Relaxed structures from a DFT study of an O vacancy near the interface of amorphous HfO2 on amorphous In2O3

They can include metastable forms and reference structures, such as a clean host or a free molecule. Learned potentials proposed many of the starting structures, and made any amorphous part.

A periodic cell (Hf40In52O157), relaxed in r2SCAN:
249
Lattice="11 0 0 0 11 0 0 0 26.2338" pbc="T T T"
O 10.8 9.433 0.016
O 10.945 4.385 0.279
Hf 5.47 5.458 0.344
O 9.459 7.123 0.319
Hf 7.668 8.1 0.275
O 5.779 9.424 0.265
In 9.74 0.159 0.616
O 1.014 0.762 0.555
O 3.728 6.349 0.564
O 7.685 0.809 0.695
In 1.635 5.57 0.715
O 2.7 3.552 1.029
O 2.561 9.564 1.137
In 4.181 8.283 1.204
In 0.686 2.752 1.4
In 5.761 0.256 1.46
O 3.773 1.135 1.634
O 6.454 7.108 1.645
O 8.549 9.344 1.724
O 9.857 1.816 1.942
In 7.946 2.823 2.023
In 10.569 8.357 1.956
O 5.543 4.594 2.123
O 1.036 6.948 2.338
In 2.111 0.051 2.517
O 6.091 2.01 2.6
In 4.174 3.029 2.684
O 0.823 4.433 2.747
O 8.344 4.678 3.039
O 3.948 7.722 3.193
O 0.233 10.054 3.174
O 5.792 10.171 3.344
O 1.293 1.784 3.357
In 6.633 5.916 3.385
In 10.219 5.467 3.615
In 7.679 8.962 3.62
O 9.453 7.543 3.709
In 2.387 6.49 3.88
In 10.219 1.28 4.009
O 8.226 1.985 4.049
O 3.382 4.557 4.189
In 6.378 0.965 4.575
O 4.336 2.085 4.638
In 1.495 3.538 4.562
O 6.441 7.623 4.638
O 2.764 10.485 4.596
In 4.47 9.024 4.758
O 10.397 3.275 4.938
O 8.018 10.49 4.953
O 0.832 5.653 5.187
In 0.9 9.512 5.162
O 6.483 4.97 5.269
In 8.285 3.642 5.376
O 2.385 7.935 5.459
O 9.171 5.558 5.698
O 10.694 0.264 5.785
In 4.801 3.83 5.79
In 9.864 7.524 6.021
In 3.246 0.924 6.132
O 6.711 2.481 6.18
O 5.201 10.916 6.269
O 1.8 2.571 6.419
In 6.325 6.644 6.679
O 4.744 8.187 6.736
In 8.897 10.288 6.765
In 10.794 4.78 6.904
O 8.039 8.15 7.037
O 4.468 5.469 7.115
In 2.967 6.949 7.222
O 4.213 2.494 7.44
In 0.292 1.542 7.483
O 9.703 3.054 7.53
O 1.935 10.954 7.718
In 6.029 1.511 7.841
O 1.691 5.176 7.917
In 5.688 9.552 8.028
O 10.231 6.566 8.062
O 7.417 10.884 8.17
O 10.137 0.009 8.389
In 2.92 3.657 8.537
O 7.454 5.291 8.498
O 1.819 7.814 8.712
In 0.555 9.432 8.794
In 8.36 7.234 9.025
O 6.194 7.811 9.043
O 4.71 0.145 9.082
In 8.733 3.561 9.344
O 1.482 2.256 9.351
O 6.635 2.53 9.572
In 0.765 6.13 9.604
In 2.7 0.517 9.704
O 9.679 8.856 9.71
O 10.504 4.494 9.938
O 4.082 4.4 10.042
In 6.086 4.683 9.983
In 8.645 10.842 10.023
O 9.377 1.863 10.623
O 1.435 10.127 10.599
In 5.63 0.991 10.895
O 6.673 10.107 10.857
In 0.369 2.964 11.083
In 5.771 8.078 11.13
O 7.989 7.35 11.153
O 3.654 7.504 11.198
O 7.851 4.323 11.255
O 3.652 1.345 11.376
O 0.531 7.178 11.396
O 1.739 4.754 11.509
O 5.79 5.969 11.646
In 9.748 8.282 11.824
In 3.73 5.47 11.917
In 2.063 8.605 11.894
O 9.074 10.304 12.052
In 8.327 2.673 12.427
O 6.81 1.254 12.517
O 0.97 1.64 12.722
In 7.695 5.91 12.706
O 10.263 3.737 12.854
In 0.284 5.552 12.908
In 3.033 2.353 13.123
O 4.517 3.764 13.086
O 5.886 8.696 13.182
In 7.231 10.297 13.217
In 10.56 0.033 13.275
O 0.25 9.064 13.286
O 9.547 6.803 13.391
O 3.172 9.102 13.566
O 9.312 1.598 13.997
O 3.996 6.129 14.133
O 7.253 3.53 14.176
O 1.65 3.925 14.204
O 6.726 6.064 14.545
O 3.671 1.046 14.611
Hf 0.141 2.673 14.607
O 0.82 6.444 14.725
Hf 4.578 8.116 14.711
O 8.776 9.297 14.673
Hf 5.443 4.348 14.789
In 2.281 10.447 14.849
O 6.924 0.365 15.138
O 0.53 0.558 15.117
Hf 10.468 8.048 15.126
Hf 2.472 5.533 15.518
Hf 7.965 2.215 15.603
O 9.71 3.658 15.647
O 1.231 8.833 15.724
O 6.225 8.452 15.844
O 3.626 3.877 15.909
O 3.908 9.77 16.077
Hf 4.95 0.638 16.2
O 5.929 2.621 16.241
O 9.259 6.546 16.258
O 3.385 7.2 16.333
Hf 7.185 6.848 16.437
Hf 8.102 10.072 16.479
O 9.162 0.837 16.575
O 0.913 2.453 16.593
O 5.737 5.374 16.689
O 10.07 9.377 16.906
Hf 9.412 4.75 17.29
Hf 0.11 0.758 17.389
O 1.772 5.074 17.363
Hf 2.287 8.508 17.401
O 8.061 3.236 17.465
O 6.277 10.73 17.476
O 3.683 1.177 17.628
Hf 2.59 3.131 17.638
O 7.854 8.362 17.763
O 1.552 10.411 17.858
Hf 6.262 3.996 17.991
O 0.672 7.484 18.149
O 7.667 5.621 18.247
O 4.418 3.455 18.543
O 10.63 4.435 18.774
Hf 9.919 8.607 18.82
O 8.492 10.363 18.813
O 1.51 1.662 18.937
O 10.097 1.521 19.034
Hf 6.577 9.653 19.114
O 3.18 9.024 19.213
Hf 2.933 0.134 19.373
Hf 1.221 5.813 19.381
O 5.841 7.821 19.396
O 2.145 3.877 19.622
O 3.15 6.272 19.603
O 9.062 7.177 19.919
O 4.972 10.699 19.9
Hf 0.249 2.898 20.122
O 6.154 4.439 20.084
Hf 7.143 6.38 20.236
O 10.502 9.861 20.27
Hf 8.949 0.556 20.427
Hf 4.11 3.629 20.522
O 7.209 1.751 20.596
Hf 4.025 7.663 20.561
O 0.52 7.387 20.683
O 3.669 1.666 20.78
O 7.186 10.187 21.052
O 0.296 4.877 21.169
O 1.936 10.69 21.206
O 9.591 2.434 21.334
O 8.441 5.092 21.29
Hf 5.632 0.728 21.54
O 5.472 6.617 21.53
Hf 7.449 3.45 21.825
Hf 0.849 9.049 21.777
Hf 9.898 6.492 21.853
O 1.107 2.412 21.968
O 3.205 4.655 21.973
O 7.796 7.538 22.013
O 5.382 2.799 22.144
O 2.782 8.009 22.115
O 9.302 0.065 22.376
O 10.004 8.476 22.674
O 4.247 10.87 22.722
Hf 2.472 1.014 22.81
Hf 8.03 9.498 22.892
Hf 1.316 4.391 23
O 6.451 4.739 23.193
O 0.617 6.388 23.235
Hf 10.22 1.714 23.272
Hf 6.479 6.753 23.416
O 6.763 0.27 23.509
O 8.201 2.738 23.513
Hf 4.426 4.34 23.629
O 6.114 8.789 23.611
O 0.802 0.509 23.79
O 3.011 2.742 23.822
O 10.732 3.589 23.923
O 9.16 6.221 23.914
O 1.137 8.933 23.89
O 4.552 6.375 24.024
Hf 2.587 7.221 24.094
O 2.496 5.144 24.475
Hf 4.998 10.252 24.535
Hf 10.427 7.784 24.741
O 8.515 8.932 24.813
O 3.116 0.353 24.863
O 9.34 1.069 25.004
O 3.506 8.826 25.034
Hf 7.394 1.708 25.089
In 9.351 4.61 25.243
O 4.973 3.821 25.524
O 6.819 6.522 25.452
O 5.458 1.052 25.59
Hf 1.701 10.082 25.568
O 1.207 7.218 25.686
In 3.55 2.154 25.902
O 7.822 3.509 26.182

A periodic cell (Hf40In52O157, charge +1, net moment 1 μB), relaxed in r2SCAN:
249
Lattice="11 0 0 0 11 0 0 0 26.2338" pbc="T T T"
Hf 5.381 5.545 0.261
Hf 7.651 8.176 0.259
O 5.758 9.496 0.255
O 10.823 4.469 0.423
O 9.437 7.188 0.354
In 9.719 0.197 0.605
O 1 0.786 0.566
In 1.652 5.555 0.597
O 3.662 6.457 0.57
O 7.661 0.857 0.674
O 2.64 3.586 1.009
O 2.576 9.579 1.136
In 4.22 8.332 1.323
In 5.734 0.335 1.428
In 0.643 2.749 1.425
O 3.736 1.197 1.632
O 6.319 7.272 1.628
O 8.568 9.421 1.695
In 10.589 8.438 1.903
O 9.807 1.832 1.96
In 7.912 2.907 1.951
O 5.441 4.722 2.075
O 0.909 6.866 2.31
In 2.1 0.085 2.502
O 6.043 2.119 2.532
In 4.131 3.127 2.657
O 0.826 4.357 2.815
O 8.287 4.835 3.012
In 10.231 5.589 3.184
O 0.304 9.991 3.18
In 6.49 6.091 3.333
O 3.891 7.765 3.32
O 5.841 10.262 3.313
O 1.165 1.729 3.404
In 7.734 9.11 3.62
O 9.397 7.615 3.686
In 2.251 6.556 3.941
O 8.156 2.185 3.97
In 10.066 1.3 4.067
O 3.187 4.659 4.303
In 6.351 1.115 4.521
O 4.272 2.203 4.585
In 1.399 3.465 4.601
O 2.855 10.524 4.58
O 6.479 7.79 4.677
In 4.587 9.14 4.794
O 8.217 10.736 4.795
O 10.321 3.319 5.098
O 6.275 5.101 5.123
O 0.348 5.904 5.092
In 8.142 3.862 5.201
In 1.017 9.63 5.167
O 2.196 7.916 5.57
O 10.745 0.252 5.786
In 4.695 3.926 5.79
In 9.867 7.345 5.835
In 3.304 0.958 6.142
O 6.668 2.632 6.121
O 8.726 5.602 6.118
O 5.285 0.017 6.162
O 1.813 2.523 6.417
In 6.337 6.697 6.666
In 8.925 10.382 6.709
O 4.715 8.335 6.777
In 10.634 4.723 6.899
O 8.387 8.359 6.931
O 4.497 5.551 7.154
In 3.017 7.015 7.289
O 4.223 2.558 7.418
In 0.345 1.505 7.548
O 9.833 2.963 7.722
O 1.95 10.916 7.696
In 6.064 1.585 7.774
O 1.663 5.145 7.827
O 10.334 6.576 8.032
O 7.455 10.974 8.096
In 5.789 9.571 8.177
O 10.173 10.95 8.393
In 2.897 3.663 8.543
O 7.576 5.135 8.662
O 6.389 7.618 8.726
O 1.875 7.795 8.805
In 0.56 9.376 8.806
O 4.665 0.211 8.954
In 8.481 7.132 8.954
O 1.513 2.236 9.384
In 8.774 3.5 9.438
O 6.633 2.435 9.603
In 0.8 6.074 9.586
In 2.695 0.483 9.706
O 9.707 8.795 9.722
O 4.09 4.368 10.038
In 6.107 4.569 10.014
In 8.664 10.777 9.99
O 10.494 4.529 10.085
O 6.549 9.905 10.408
O 1.428 10.101 10.607
O 9.415 1.773 10.676
In 5.625 0.859 10.816
In 0.381 2.924 11.116
O 8.001 7.271 11.105
O 3.727 7.472 11.147
In 5.848 7.967 11.085
O 7.828 4.189 11.348
O 3.678 1.234 11.395
O 0.583 7.126 11.399
O 1.782 4.686 11.538
O 5.816 5.906 11.641
In 9.768 8.208 11.805
In 2.11 8.556 11.84
In 3.755 5.43 11.916
O 9.003 10.2 12.038
O 6.857 0.999 12.404
In 8.299 2.528 12.459
O 0.985 1.58 12.727
In 7.736 5.83 12.689
O 10.269 3.671 12.893
In 0.296 5.492 12.896
In 3.054 2.3 13.11
O 4.533 3.715 13.086
O 5.893 8.667 13.123
In 10.552 10.984 13.227
O 0.234 9.026 13.283
O 9.561 6.754 13.375
In 7.275 10.185 13.37
O 3.166 9.058 13.543
O 9.308 1.508 14.015
O 4.009 6.095 14.116
O 7.215 3.372 14.178
O 1.664 3.867 14.218
O 6.783 5.952 14.538
O 3.681 1.007 14.619
Hf 0.147 2.62 14.607
O 0.828 6.396 14.72
Hf 4.565 8.077 14.687
O 8.774 9.237 14.718
Hf 5.46 4.279 14.794
In 2.275 10.414 14.82
O 0.525 0.512 15.114
Hf 10.489 8 15.125
O 6.932 0.33 15.178
Hf 2.484 5.488 15.51
Hf 7.977 2.169 15.653
O 9.7 3.594 15.662
O 1.238 8.8 15.721
O 6.227 8.394 15.792
O 3.642 3.836 15.915
O 3.897 9.73 16.072
Hf 4.946 0.602 16.214
O 5.937 2.575 16.29
O 9.272 6.503 16.258
O 3.396 7.166 16.312
Hf 7.196 6.805 16.419
Hf 8.118 10.031 16.529
O 9.176 0.788 16.61
O 0.924 2.419 16.599
O 5.748 5.338 16.683
O 10.081 9.326 16.931
Hf 9.417 4.714 17.294
Hf 0.129 0.728 17.395
O 1.792 5.046 17.365
Hf 2.319 8.492 17.387
O 8.068 3.204 17.503
O 6.266 10.67 17.486
O 3.687 1.15 17.641
Hf 2.598 3.102 17.64
O 7.834 8.32 17.769
O 1.566 10.381 17.867
Hf 6.264 3.972 18.003
O 0.705 7.458 18.149
O 7.672 5.596 18.251
O 4.417 3.44 18.557
O 10.641 4.422 18.779
Hf 9.956 8.575 18.841
O 8.491 10.324 18.827
O 1.514 1.638 18.947
O 10.103 1.502 19.038
Hf 6.571 9.623 19.132
O 3.185 8.989 19.227
Hf 2.934 0.112 19.379
Hf 1.231 5.797 19.377
O 5.83 7.796 19.429
O 2.14 3.855 19.635
O 3.171 6.216 19.635
O 9.066 7.153 19.924
O 4.968 10.691 19.903
Hf 0.249 2.885 20.121
O 6.149 4.44 20.096
Hf 7.144 6.367 20.234
O 10.513 9.857 20.275
Hf 8.945 0.553 20.422
Hf 4.093 3.646 20.525
O 7.206 1.753 20.595
Hf 4.023 7.631 20.581
O 0.515 7.39 20.673
O 3.67 1.673 20.786
O 7.178 10.193 21.059
O 0.294 4.877 21.181
O 1.942 10.685 21.217
O 9.588 2.438 21.332
O 8.435 5.095 21.314
Hf 5.62 0.737 21.53
O 5.471 6.595 21.575
Hf 7.448 3.448 21.824
Hf 9.899 6.494 21.85
Hf 0.849 9.05 21.775
O 1.095 2.417 21.982
O 3.2 4.678 22.004
O 7.792 7.549 22.008
O 2.779 7.988 22.132
O 5.377 2.813 22.154
O 9.304 0.071 22.371
O 9.998 8.481 22.673
O 4.245 10.881 22.721
Hf 2.472 1.02 22.809
Hf 8.023 9.509 22.881
Hf 1.315 4.399 23.01
O 6.465 4.728 23.235
O 0.598 6.389 23.248
Hf 10.227 1.719 23.266
Hf 6.513 6.748 23.428
O 6.764 0.279 23.504
O 8.228 2.761 23.511
Hf 4.442 4.331 23.625
O 6.12 8.783 23.634
O 0.803 0.508 23.792
O 2.999 2.76 23.821
O 9.131 6.243 23.921
O 1.129 8.936 23.884
O 10.768 3.58 23.992
O 4.583 6.348 24.123
Hf 2.591 7.241 24.107
O 2.463 5.161 24.526
Hf 4.993 10.262 24.535
Hf 10.412 7.81 24.733
O 8.515 8.969 24.813
O 3.108 0.374 24.862
O 9.332 1.076 24.991
O 3.491 8.857 24.995
Hf 7.383 1.714 25.058
In 9.337 4.612 25.218
O 4.923 3.849 25.545
O 6.846 6.554 25.485
O 5.436 1.099 25.559
Hf 1.709 10.089 25.552
O 1.182 7.256 25.685
In 3.519 2.175 25.893
O 7.801 3.534 26.144
O 10.8 9.478 26.22

A periodic cell (Hf40In52O157, charge +1, net moment 1 μB), relaxed in r2SCAN:
249
Lattice="11 0 0 0 11 0 0 0 26.2338" pbc="T T T"
Hf 7.709 8.138 0.205
Hf 5.593 5.454 0.329
O 9.525 7.144 0.269
O 5.838 9.456 0.252
O 10.966 4.557 0.411
In 1.815 5.657 0.505
O 3.906 6.427 0.522
In 9.826 0.213 0.649
O 1.049 0.824 0.565
O 7.712 0.857 0.752
O 2.689 3.654 1
O 2.78 9.641 1.112
In 5.699 0.327 1.376
In 0.723 2.883 1.425
In 4.316 8.268 1.411
O 3.753 1.254 1.583
O 6.496 7.191 1.66
O 8.653 9.312 1.681
In 10.734 8.269 1.826
O 9.872 1.957 1.929
In 7.894 2.84 2.046
O 5.554 4.594 2.121
O 1.513 7.171 2.054
In 2.106 0.128 2.432
O 6.058 1.993 2.642
In 4.156 3.052 2.678
O 0.954 4.672 2.905
O 0.192 10.121 2.975
O 8.161 4.673 3.162
O 5.531 10.107 3.198
O 1.298 1.881 3.316
In 7.422 9.178 3.312
O 4.276 7.412 3.408
In 6.343 5.99 3.483
In 10.113 5.266 3.609
In 2.337 6.363 3.758
O 10.121 7.411 3.752
In 10.223 1.359 3.966
O 8.197 1.961 4.092
O 3.442 4.48 4.162
O 7.149 7.581 4.532
O 2.639 10.493 4.496
In 6.264 0.948 4.567
O 4.267 1.979 4.639
In 1.519 3.539 4.656
O 10.367 3.358 4.824
In 4.227 9.015 4.828
In 0.756 9.468 4.912
O 7.806 10.459 4.895
O 2.235 7.974 5.262
In 8.173 3.625 5.395
O 6.297 5.076 5.453
O 1.199 5.535 5.543
In 8.987 7.494 5.546
O 10.611 0.193 5.691
O 9.166 5.469 5.678
In 4.711 3.709 5.799
In 3.136 0.828 6.131
O 6.593 2.448 6.186
O 5.035 10.7 6.155
O 1.729 2.444 6.402
O 4.674 7.945 6.642
In 8.809 10.422 6.697
In 10.694 4.85 6.993
In 2.497 6.677 6.964
O 4.059 5.197 7.223
In 5.881 6.29 7.229
O 8.157 8.428 7.167
In 0.252 1.521 7.541
O 4.121 2.358 7.463
O 9.616 3.038 7.476
O 1.861 10.898 7.712
In 5.953 1.49 7.905
In 5.654 9.453 7.879
O 1.498 5.005 8.125
O 7.32 10.905 8.12
O 10.1 6.481 8.205
O 10.075 10.988 8.348
In 2.923 3.637 8.589
O 7.267 5.207 8.558
O 1.67 7.714 8.558
In 0.502 9.381 8.765
O 6.15 7.709 8.947
O 4.674 0.021 9.037
In 8.351 7.25 9.026
O 1.451 2.196 9.367
In 8.694 3.479 9.358
O 6.61 2.438 9.637
In 2.675 0.453 9.676
In 0.656 6.09 9.692
O 9.666 8.864 9.762
O 10.408 4.415 10.018
In 8.61 10.791 10.015
O 4.055 4.304 10.14
In 6.057 4.504 10.194
O 9.339 1.793 10.622
O 1.42 10.056 10.559
O 6.666 9.992 10.776
In 5.591 0.82 10.902
In 0.349 2.919 11.105
O 7.955 7.313 11.139
In 5.752 8.025 11.125
O 3.635 7.489 11.181
O 7.842 4.264 11.308
O 3.635 1.261 11.361
O 0.513 7.167 11.447
O 1.692 4.739 11.525
O 5.763 5.946 11.704
In 9.718 8.267 11.846
In 2.047 8.593 11.908
In 3.676 5.471 11.95
O 9.035 10.283 12.077
In 8.301 2.592 12.446
O 6.784 1.16 12.501
O 0.971 1.61 12.735
In 7.691 5.883 12.728
O 10.241 3.693 12.879
In 0.251 5.515 12.946
In 3.038 2.322 13.096
O 4.5 3.751 13.092
O 5.87 8.68 13.173
In 10.534 0.011 13.3
O 0.232 9.053 13.301
In 7.234 10.248 13.283
O 9.521 6.787 13.399
O 3.167 9.107 13.564
O 9.297 1.571 14.02
O 3.978 6.129 14.13
O 7.23 3.497 14.169
O 1.634 3.926 14.212
O 3.679 1.046 14.608
Hf 0.138 2.661 14.617
O 6.726 6.045 14.562
O 0.805 6.444 14.739
Hf 4.564 8.114 14.717
O 8.77 9.291 14.696
Hf 5.433 4.338 14.8
In 2.28 10.461 14.845
O 0.525 0.558 15.132
Hf 10.475 8.05 15.146
O 6.925 0.371 15.159
Hf 2.462 5.533 15.522
Hf 7.965 2.224 15.625
O 9.703 3.657 15.65
O 1.238 8.844 15.72
O 6.215 8.453 15.838
O 3.621 3.881 15.915
O 3.9 9.775 16.082
Hf 4.953 0.644 16.202
O 5.927 2.627 16.256
O 9.261 6.553 16.265
O 3.383 7.2 16.331
Hf 7.183 6.857 16.44
Hf 8.111 10.089 16.5
O 9.165 0.85 16.596
O 0.912 2.461 16.603
O 5.732 5.381 16.697
O 10.084 9.397 16.91
Hf 9.418 4.758 17.292
Hf 0.113 0.772 17.406
O 1.764 5.077 17.365
Hf 2.304 8.532 17.39
O 8.063 3.249 17.478
O 6.277 10.737 17.485
O 3.686 1.195 17.628
Hf 2.591 3.141 17.645
O 7.866 8.38 17.763
O 1.561 10.431 17.862
Hf 6.262 4.008 17.998
O 0.687 7.499 18.127
O 7.673 5.634 18.242
O 4.416 3.474 18.549
O 10.631 4.462 18.788
Hf 9.941 8.623 18.815
O 8.502 10.386 18.823
O 1.515 1.684 18.949
O 10.101 1.559 19.047
Hf 6.59 9.679 19.124
O 3.194 9.049 19.204
Hf 2.946 0.164 19.368
Hf 1.229 5.834 19.367
O 5.858 7.841 19.374
O 2.146 3.9 19.635
O 3.17 6.271 19.574
O 9.082 7.187 19.904
O 4.983 10.73 19.902
Hf 0.255 2.931 20.134
O 6.16 4.465 20.082
Hf 7.165 6.399 20.211
O 10.525 9.899 20.247
Hf 8.958 0.598 20.433
Hf 4.109 3.68 20.521
Hf 4.05 7.672 20.512
O 7.224 1.794 20.601
O 0.529 7.414 20.648
O 3.689 1.711 20.775
O 7.198 10.236 21.06
O 0.302 4.905 21.186
O 1.951 10.748 21.204
O 8.446 5.126 21.294
O 9.597 2.482 21.354
Hf 5.635 0.779 21.527
O 5.498 6.637 21.508
Hf 0.867 9.094 21.722
Hf 7.47 3.482 21.838
Hf 9.919 6.521 21.832
O 1.107 2.459 21.991
O 3.208 4.716 21.99
O 7.813 7.584 21.991
O 2.805 8.057 22.044
O 5.388 2.853 22.15
O 9.339 0.11 22.379
O 10.027 8.513 22.633
O 4.275 10.924 22.725
Hf 2.482 1.052 22.814
Hf 8.057 9.545 22.878
Hf 1.331 4.431 23.017
O 6.481 4.769 23.216
O 0.661 6.446 23.212
Hf 10.243 1.767 23.295
Hf 6.502 6.79 23.376
O 6.804 0.31 23.529
O 8.225 2.773 23.533
Hf 4.459 4.383 23.615
O 6.168 8.82 23.632
O 0.825 0.578 23.818
O 3.004 2.809 23.813
O 1.171 9.022 23.81
O 9.217 6.264 23.893
O 10.772 3.637 24.008
O 4.574 6.419 23.962
Hf 2.64 7.299 23.998
O 2.502 5.214 24.522
Hf 5.037 10.29 24.527
Hf 10.481 7.855 24.669
O 8.585 8.992 24.795
O 3.143 0.409 24.862
O 3.536 8.897 24.91
O 9.369 1.109 25.039
Hf 7.438 1.743 25.102
In 9.393 4.713 25.307
O 6.898 6.544 25.428
O 4.971 3.866 25.519
Hf 1.786 10.068 25.545
O 5.481 1.117 25.581
O 1.286 7.37 25.604
In 3.527 2.227 25.867
O 7.819 3.594 26.208
O 10.872 9.484 26.217

A periodic cell (Hf40In52O157, charge +2), relaxed in r2SCAN:
249
Lattice="11 0 0 0 11 0 0 0 26.2338" pbc="T T T"
Hf 7.696 8.17 0.178
O 5.888 9.479 0.217
Hf 5.516 5.508 0.306
O 9.535 7.15 0.251
O 10.982 4.584 0.418
O 1.099 0.868 0.531
In 1.805 5.697 0.508
In 9.889 0.248 0.641
O 3.86 6.501 0.6
O 7.758 0.844 0.769
O 2.704 3.681 1.018
O 2.793 9.629 1.104
In 5.737 0.348 1.351
In 0.74 2.906 1.418
In 4.385 8.337 1.498
O 3.792 1.269 1.564
O 6.464 7.264 1.711
O 8.651 9.237 1.717
In 10.693 8.289 1.753
O 9.906 1.974 1.934
In 7.936 2.835 2.05
O 5.563 4.6 2.086
O 1.398 7.175 2.124
In 2.144 0.146 2.386
O 6.084 1.999 2.662
In 4.169 3.056 2.663
O 0.163 10.186 2.819
O 0.957 4.679 2.935
O 5.436 10.005 3.081
O 8.212 4.688 3.172
O 1.322 1.869 3.306
In 7.336 9.109 3.282
In 6.339 5.936 3.485
O 4.242 7.364 3.462
In 10.156 5.277 3.695
In 2.339 6.322 3.762
In 10.266 1.28 3.944
O 10.244 7.612 4.044
O 8.227 1.88 4.107
O 3.444 4.441 4.17
O 2.586 10.437 4.445
O 7.104 7.53 4.549
In 6.229 0.933 4.56
O 4.247 1.93 4.632
In 1.519 3.499 4.666
In 0.71 9.313 4.657
O 10.374 3.284 4.811
In 4.164 8.97 4.855
O 7.632 10.38 4.902
O 2.168 7.938 5.272
In 8.214 3.532 5.421
O 6.305 5.03 5.468
O 1.181 5.478 5.562
In 8.866 7.393 5.615
O 10.552 10.876 5.562
O 9.189 5.398 5.684
In 4.711 3.664 5.794
In 3.072 0.764 6.11
O 4.94 10.623 6.146
O 6.582 2.397 6.188
O 1.658 2.345 6.376
O 4.596 7.884 6.681
In 8.734 10.469 6.65
In 2.492 6.66 6.978
In 10.702 4.817 7.053
O 4.04 5.145 7.218
O 8.274 8.471 7.187
In 5.844 6.239 7.255
O 4.073 2.325 7.444
O 9.587 3.005 7.458
In 0.252 1.522 7.639
O 1.821 10.887 7.757
In 5.908 1.482 7.925
In 5.576 9.438 7.899
O 1.515 4.998 8.145
O 7.259 10.886 8.094
O 10.091 6.481 8.193
O 10.026 10.991 8.299
O 1.635 7.714 8.546
In 2.945 3.632 8.613
O 7.259 5.189 8.566
In 0.485 9.39 8.786
O 6.172 7.699 8.915
O 4.639 0.012 9.048
In 8.356 7.254 9.04
O 1.454 2.202 9.384
In 8.666 3.458 9.356
O 6.588 2.429 9.644
In 2.659 0.448 9.713
In 0.662 6.089 9.709
O 9.661 8.879 9.771
O 10.416 4.382 9.932
In 8.585 10.785 10.009
O 4.059 4.326 10.151
In 6.059 4.498 10.225
O 9.328 1.782 10.604
O 1.396 10.059 10.585
O 6.653 9.982 10.731
In 5.58 0.801 10.923
In 0.343 2.943 11.115
O 7.959 7.312 11.14
In 5.759 8.027 11.134
O 3.635 7.5 11.17
O 7.854 4.26 11.305
O 3.635 1.28 11.368
O 0.501 7.18 11.448
O 1.676 4.77 11.502
O 5.768 5.955 11.713
In 9.713 8.278 11.863
In 2.045 8.593 11.927
In 3.674 5.487 11.965
O 9.028 10.289 12.078
In 8.3 2.586 12.449
O 6.794 1.142 12.499
O 0.974 1.626 12.727
In 7.7 5.878 12.74
O 10.237 3.709 12.862
In 0.255 5.528 12.966
In 3.041 2.335 13.114
O 4.504 3.765 13.087
O 5.877 8.697 13.169
In 10.545 0.019 13.293
O 0.235 9.059 13.307
In 7.251 10.248 13.32
O 9.522 6.791 13.404
O 3.177 9.119 13.566
O 9.31 1.581 14.017
O 3.976 6.145 14.124
O 7.237 3.502 14.16
O 1.635 3.941 14.198
O 3.692 1.053 14.609
Hf 0.143 2.669 14.619
O 6.729 6.051 14.563
O 0.812 6.456 14.749
Hf 4.573 8.127 14.725
O 8.783 9.303 14.703
Hf 5.44 4.343 14.804
In 2.292 10.47 14.856
O 0.536 0.568 15.124
O 6.941 0.387 15.167
Hf 10.486 8.065 15.16
Hf 2.472 5.546 15.53
Hf 7.978 2.24 15.63
O 9.712 3.673 15.646
O 1.253 8.851 15.726
O 6.232 8.464 15.831
O 3.626 3.889 15.906
O 3.917 9.783 16.084
Hf 4.966 0.655 16.207
O 5.939 2.642 16.254
O 9.271 6.565 16.27
O 3.399 7.209 16.335
Hf 7.194 6.866 16.442
Hf 8.124 10.105 16.512
O 9.182 0.865 16.595
O 0.923 2.472 16.597
O 5.741 5.389 16.697
O 10.097 9.404 16.913
Hf 9.431 4.77 17.298
Hf 0.13 0.782 17.408
O 1.781 5.087 17.372
Hf 2.318 8.54 17.401
O 8.077 3.26 17.48
O 6.289 10.745 17.485
O 3.699 1.209 17.627
Hf 2.602 3.148 17.649
O 7.871 8.387 17.767
O 1.583 10.441 17.857
Hf 6.274 4.019 18.002
O 0.703 7.508 18.136
O 7.684 5.643 18.243
O 4.426 3.489 18.548
O 10.646 4.471 18.793
Hf 9.95 8.626 18.814
O 8.513 10.394 18.819
O 1.527 1.693 18.944
O 10.116 1.567 19.045
Hf 6.6 9.685 19.125
O 3.204 9.048 19.22
Hf 2.959 0.171 19.368
Hf 1.246 5.841 19.376
O 5.87 7.846 19.394
O 2.156 3.905 19.642
O 3.195 6.259 19.591
O 9.104 7.181 19.9
O 4.995 10.748 19.889
Hf 0.267 2.939 20.136
O 6.169 4.48 20.083
Hf 7.178 6.406 20.217
O 10.541 9.901 20.24
Hf 8.969 0.609 20.428
Hf 4.116 3.703 20.521
Hf 4.068 7.666 20.527
O 7.238 1.806 20.594
O 0.553 7.414 20.661
O 3.7 1.727 20.773
O 7.207 10.246 21.053
O 0.318 4.912 21.197
O 1.968 10.756 21.201
O 8.454 5.132 21.301
O 9.611 2.491 21.351
Hf 5.644 0.794 21.513
O 5.514 6.634 21.544
Hf 0.883 9.103 21.716
Hf 7.486 3.484 21.84
Hf 9.929 6.525 21.829
O 1.118 2.467 21.997
O 3.222 4.735 22.006
O 7.829 7.596 21.978
O 5.399 2.867 22.146
O 2.823 8.045 22.058
O 9.357 0.116 22.37
O 10.04 8.522 22.627
O 4.295 10.929 22.711
Hf 2.504 1.061 22.807
Hf 8.067 9.554 22.866
Hf 1.34 4.439 23.031
O 6.506 4.758 23.241
O 0.639 6.442 23.247
Hf 10.268 1.769 23.287
Hf 6.559 6.777 23.391
O 6.823 0.303 23.522
O 8.243 2.761 23.525
Hf 4.481 4.386 23.616
O 6.194 8.805 23.642
O 0.852 0.573 23.808
O 3.013 2.822 23.818
O 1.19 9.018 23.797
O 9.174 6.279 23.887
O 10.781 3.64 24.018
O 4.624 6.406 24.046
Hf 2.669 7.308 24.008
O 2.51 5.233 24.536
Hf 5.068 10.3 24.511
Hf 10.492 7.866 24.651
O 8.601 9 24.788
O 3.175 0.414 24.854
O 3.56 8.911 24.888
O 9.401 1.101 25.029
Hf 7.477 1.74 25.101
In 9.404 4.73 25.308
O 4.961 3.884 25.535
O 6.91 6.54 25.475
Hf 1.815 10.066 25.52
O 5.514 1.136 25.574
O 1.305 7.413 25.616
In 3.526 2.237 25.86
O 7.879 3.556 26.209
O 10.88 9.513 26.178
